Relaxed structures: Fd-3m NdMg2(100) on Fm-3m PbS(100)

1 cell of NdMg2(100) on 2 of PbS(100), with [01-1] along [001]; the film is strained by −2.9% and −2.9% in the plane and +1.9% along its normal. The learned potential PET-MAD placed the film on the substrate, for up to three pairs of terminations. DFT then relaxed up to 6 Å on each side of the interface, with the rest of the substrate held and the rest of the film rigid, and the same atoms of each slab alone.

The interface (12 Mg, 6 Nd, 16 Pb and 16 S atoms), relaxed in r2SCAN+rVV10:
50
Lattice="4.2033 4.2033 0 -4.2033 4.2033 0 0 0 48" pbc="T T F"
Pb -2.097 2.104 6.613
Pb -2.097 6.307 6.613
S 0.006 0.008 6.659
S 0.006 4.211 6.659
S -2.096 2.099 9.39
Pb -4.201 4.201 9.434
Pb 0.003 4.201 9.434
S -2.096 6.302 9.39
S 0 0 12.543
Pb -2.102 2.102 12.543
Pb 2.102 2.102 12.543
S 0 4.203 12.543
Pb 0 0 15.515
S -2.102 2.102 15.515
S 2.102 2.102 15.515
Pb 0 4.203 15.515
S 0 0 18.488
Pb -2.102 2.102 18.488
Pb 2.102 2.102 18.488
S 0 4.203 18.488
Pb 0 0 21.46
S -2.102 2.102 21.46
S 2.102 2.102 21.46
Pb 0 4.203 21.46
Pb 1.992 2.228 24.275
S 0.012 4.194 24.339
S 4.169 4.224 24.35
Pb -2.1 2.1 24.396
Pb -1.144 5.281 27.149
S 2.189 6.208 27.464
S 1.221 2.966 28.226
Pb 0.128 8.236 28.27
Mg -0.983 3.103 29.384
Mg 1.068 5.172 29.37
Nd -2.022 6.2 30.554
Mg 3.175 5.203 31.722
Mg 1.096 7.283 31.676
Nd 0.03 4.146 32.826
Mg -3.126 5.202 33.918
Mg -1.028 7.301 33.919
Nd 2.117 6.258 35.059
Mg 1.066 3.104 36.158
Mg -1.037 5.207 36.159
Nd 0.012 8.359 37.23
Mg -1.036 3.104 38.375
Mg 1.062 5.202 38.378
Nd -2.094 6.257 39.519
Mg 3.174 5.192 40.623
Mg 1.045 7.319 40.62
Nd 0.012 4.144 41.431

The strained slab of Fd-3m NdMg2(100) alone (12 Mg and 6 Nd atoms), relaxed in r2SCAN+rVV10:
18
Lattice="4.2033 4.2033 0 -4.2033 4.2033 0 0 0 25.6" pbc="T T F"
Mg -1.067 3.135 6.895
Mg 1.015 5.216 6.897
Nd 2.075 2.075 8.015
Mg 3.135 5.219 9.039
Mg 1.017 7.336 9.038
Nd -0.025 4.176 10.04
Mg -3.173 5.232 11.225
Mg -1.081 7.324 11.225
Nd 2.077 6.28 12.354
Mg 1.026 3.126 13.453
Mg -1.077 5.229 13.454
Nd 4.176 4.177 14.526
Mg -1.075 3.126 15.67
Mg 1.022 5.223 15.673
Nd 2.07 2.075 16.814
Mg 3.134 5.213 17.918
Mg 1.005 7.341 17.916
Nd -0.027 4.165 18.726

The interface (12 Mg, 6 Nd, 16 Pb and 16 S atoms), relaxed in r2SCAN+rVV10:
50
Lattice="4.2033 4.2033 0 -4.2033 4.2033 0 0 0 50.4" pbc="T T F"
Pb -2.097 2.104 7.319
Pb -2.097 6.307 7.319
S 0.006 0.008 7.366
S 0.006 4.211 7.366
S -2.096 2.099 10.097
Pb -4.201 4.201 10.14
Pb 0.003 4.201 10.14
S -2.096 6.302 10.097
S 0 0 13.25
Pb -2.102 2.102 13.25
Pb 2.102 2.102 13.25
S 0 4.203 13.25
Pb 0 0 16.222
S -2.102 2.102 16.222
S 2.102 2.102 16.222
Pb 0 4.203 16.222
S 0 0 19.194
Pb -2.102 2.102 19.194
Pb 2.102 2.102 19.194
S 0 4.203 19.194
Pb 0 0 22.166
S -2.102 2.102 22.166
S 2.102 2.102 22.166
Pb 0 4.203 22.166
Pb -2.081 2.084 25.071
Pb 2.085 2.121 25.112
S 0.016 4.191 25.087
S -0.004 0.007 25.157
S -2.155 2.155 27.988
Pb -4.106 4.106 28.137
S 2.09 2.111 28.298
Pb -0.124 4.328 28.499
Mg -1.528 1.532 30.215
Nd 1.711 2.497 31.032
Mg -1.507 3.626 32.242
Mg 0.581 5.714 32.242
Nd -0.478 0.481 33.234
Mg 0.599 3.608 34.423
Mg -1.516 5.723 34.417
Nd -2.572 2.576 35.579
Mg 0.586 1.521 36.648
Mg 2.687 3.621 36.647
Nd -0.468 4.679 37.723
Mg -1.513 1.517 38.882
Mg -3.618 3.62 38.869
Nd 1.612 2.59 40.005
Mg -1.52 3.63 41.091
Mg 0.575 5.727 41.09
Nd -0.434 0.44 42.102
Mg 0.743 3.466 43.083

The strained slab of Fd-3m NdMg2(100) alone (12 Mg and 6 Nd atoms), relaxed in r2SCAN+rVV10:
18
Lattice="4.2033 4.2033 0 -4.2033 4.2033 0 0 0 25.92" pbc="T T F"
Mg -1.257 1.262 6.524
Nd 1.676 2.533 7.638
Mg -1.499 3.599 8.49
Mg 0.611 5.709 8.489
Nd -0.459 0.468 9.599
Mg 0.617 3.597 10.747
Mg -1.49 5.704 10.742
Nd -2.539 2.55 11.872
Mg 0.62 1.496 12.965
Mg 2.72 3.596 12.965
Nd -0.434 4.654 14.04
Mg -1.48 1.492 15.199
Mg -3.584 3.595 15.186
Nd 1.646 2.566 16.322
Mg -1.486 3.606 17.409
Mg 0.609 5.702 17.407
Nd -0.4 0.415 18.419
Mg 0.777 3.441 19.4
